Relaxed crystal structures

CaCr2O4 (Pmmn), relaxed in r2SCAN+U:
{"group": "Pmmn", "origin": 2, "cell": {"a": 11.032, "b": 5.852, "c": 5.075}, "sites": [["Ca", "2a", 0.25, 0.25, 0.0381], ["Ca", "2b", 0.25, 0.75, 0.649], ["Cr", "4d", 0, 0, 0.5], ["Cr", "4f", 0.5088, 0.25, -0.0101], ["O", "4f", 0.4119, 0.25, 0.32], ["O", "4f", 0.5986, 0.25, 0.6561], ["O", "8g", 0.3994, 0.0031, 0.8353]]}

CaCr2O4 (Fd-3m), relaxed in r2SCAN+U:
{"group": "Fd-3m", "origin": 2, "cell": {"a": 8.694}, "sites": [["Ca", "8a", 0.125, 0.125, 0.125], ["Cr", "16d", 0.5, 0.5, 0.5], ["O", "32e", 0.2692, 0.2692, 0.2692]]}

Ca3CdCr8O16 (P-4m2), relaxed in r2SCAN+U:
{"group": "P-4m2", "cell": {"a": 6.135, "c": 8.68}, "sites": [["Cd", "1a", 0, 0, 0], ["Ca", "1c", 0.5, 0.5, 0.5], ["Ca", "2g", 0, 0.5, 0.2477], ["Cr", "4j", 0.2492, 0, 0.3745], ["Cr", "4k", 0.2507, 0.5, 0.8762], ["O", "4j", 0.2864, 0, 0.1421], ["O", "4j", 0.2126, 0, 0.6053], ["O", "4k", 0.2116, 0.5, 0.6456], ["O", "4k", 0.2897, 0.5, 0.106]]}

Ca2CrSbO6 (P21/c), relaxed in r2SCAN+U:
{"group": "P2_1/n", "cell": {"a": 5.403, "b": 5.518, "c": 7.695, "beta": 89.77}, "sites": [["Ca", "4e", 0.9882, 0.0485, 0.2493], ["Cr", "2c", 0, 0.5, 0], ["Sb", "2b", 0.5, 0, 0], ["O", "4e", 0.0893, 0.4734, 0.251], ["O", "4e", 0.7022, 0.2925, 0.0472], ["O", "4e", 0.7051, 0.2956, 0.4542]]}

Ca2InCr3O8 (R-3m), relaxed in r2SCAN+U:
{"group": "R-3m", "cell": {"a": 6.19, "c": 15.627}, "sites": [["In", "3a", 0, 0, 0], ["Cr", "9d", 0.5, 0, 0.5], ["Ca", "6c", 0, 0, 0.3749], ["O", "6c", 0, 0, 0.2312], ["O", "18h", 0.8132, 0.1868, 0.4291]]}

Ca3ZnCr8O16 (P-4m2), relaxed in r2SCAN+U:
{"group": "P-4m2", "cell": {"a": 6.063, "c": 8.661}, "sites": [["Zn", "1a", 0, 0, 0], ["Ca", "1c", 0.5, 0.5, 0.5], ["Ca", "2g", 0, 0.5, 0.2459], ["Cr", "4j", 0.2475, 0, 0.3714], ["Cr", "4k", 0.2479, 0.5, 0.8797], ["O", "4j", 0.2696, 0, 0.133], ["O", "4j", 0.216, 0, 0.6026], ["O", "4k", 0.2125, 0.5, 0.6505], ["O", "4k", 0.2909, 0.5, 0.1065]]}

CaCrRhO4 (Imma), relaxed in r2SCAN+U:
{"group": "Imma", "cell": {"a": 6.399, "b": 6.119, "c": 8.606}, "sites": [["Ca", "4e", 0, 0.25, 0.383], ["Cr", "4a", 0, 0, 0], ["Rh", "4d", 0.25, 0.25, 0.75], ["O", "8h", 0, 0.9627, 0.2314], ["O", "8i", 0.2037, 0.25, 0.9892]]}

CaYCrO4 (Cmc21), relaxed in r2SCAN+U:
{"group": "Cmc2_1", "cell": {"a": 5.279, "b": 11.538, "c": 5.519}, "sites": [["Ca", "4a", 0, 0.6039, 0.012], ["Y", "4a", 0, 0.8888, 0.9747], ["Cr", "4a", 0, 0.2499, -0.0073], ["O", "4a", 0, 0.4169, 0.9298], ["O", "4a", 0, 0.072, 0.074], ["O", "8b", 0.2515, 0.274, 0.2418]]}

Na2CaCrO4 (Pmn21), relaxed in r2SCAN+U:
{"group": "Pmn2_1", "cell": {"a": 7.136, "b": 6.514, "c": 4.918}, "sites": [["Na", "4b", 0.2424, 0.1578, 0], ["Ca", "2a", 0, 0.3528, 0.4996], ["Cr", "2a", 0, 0.6773, 0.0441], ["O", "2a", 0, 0.405, 0.9776], ["O", "2a", 0, 0.6768, 0.4058], ["O", "4b", 0.2143, 0.8071, 0.9708]]}

Ca3CdCr8O16 (Pm), relaxed in r2SCAN+U:
{"group": "Pm", "cell": {"a": 9.07, "b": 2.984, "c": 10.635, "beta": 90.01}, "sites": [["Cd", "1a", 0.759, 0, 0.658], ["Ca", "1a", 0.2589, 0, 0.8385], ["Ca", "1b", 0.2396, 0.5, 0.3387], ["Ca", "1b", 0.7396, 0.5, 0.1567], ["Cr", "1a", 0.441, 0, 0.611], ["Cr", "1a", 0.9396, 0, 0.8843], ["Cr", "1b", 0.5592, 0.5, 0.3843], ["Cr", "1b", 0.0587, 0.5, 0.1107], ["Cr", "1a", 0.415, 0, 0.0989], ["Cr", "1a", 0.9148, 0, 0.397], ["Cr", "1b", 0.5824, 0.5, 0.8974], ["Cr", "1b", 0.084, 0.5, 0.5988], ["O", "1a", 0.2005, 0, 0.1595], ["O", "1a", 0.7009, 0, 0.3354], ["O", "1b", 0.7968, 0.5, 0.8389], ["O", "1b", 0.2987, 0.5, 0.6592], ["O", "1a", 0.1161, 0, 0.4732], ["O", "1a", 0.6155, 0, 0.0227], ["O", "1b", 0.8834, 0.5, 0.5233], ["O", "1b", 0.3818, 0.5, 0.9734], ["O", "1a", 0.5275, 0, 0.7842], ["O", "1a", 0.0297, 0, 0.7121], ["O", "1b", 0.4703, 0.5, 0.212], ["O", "1b", 0.9704, 0.5, 0.2838], ["O", "1a", 0.4182, 0, 0.4246], ["O", "1a", 0.9178, 0, 0.0708], ["O", "1b", 0.5816, 0.5, 0.5699], ["O", "1b", 0.0807, 0.5, 0.9244]]}

Ca3CdCr8O16 (Pmm2), relaxed in r2SCAN+U:
{"group": "Pmm2", "cell": {"a": 11.032, "b": 5.822, "c": 5.083}, "sites": [["Ca", "1a", 0, 0, 0.038], ["Cd", "1b", 0, 0.5, 0.642], ["Ca", "1c", 0.5, 0, 0.3619], ["Ca", "1d", 0.5, 0.5, 0.9703], ["Cr", "4i", 0.2498, 0.2497, 0.5061], ["Cr", "2e", 0.2589, 0, 1.0004], ["Cr", "2f", 0.2403, 0.5, 0.0108], ["O", "2e", 0.1604, 0, 0.3253], ["O", "2f", 0.3395, 0.5, 0.6861], ["O", "2e", 0.3479, 0, 0.6657], ["O", "2f", 0.1517, 0.5, 0.349], ["O", "4i", 0.1492, 0.2479, 0.8385], ["O", "4i", 0.3503, 0.2534, 0.172]]}
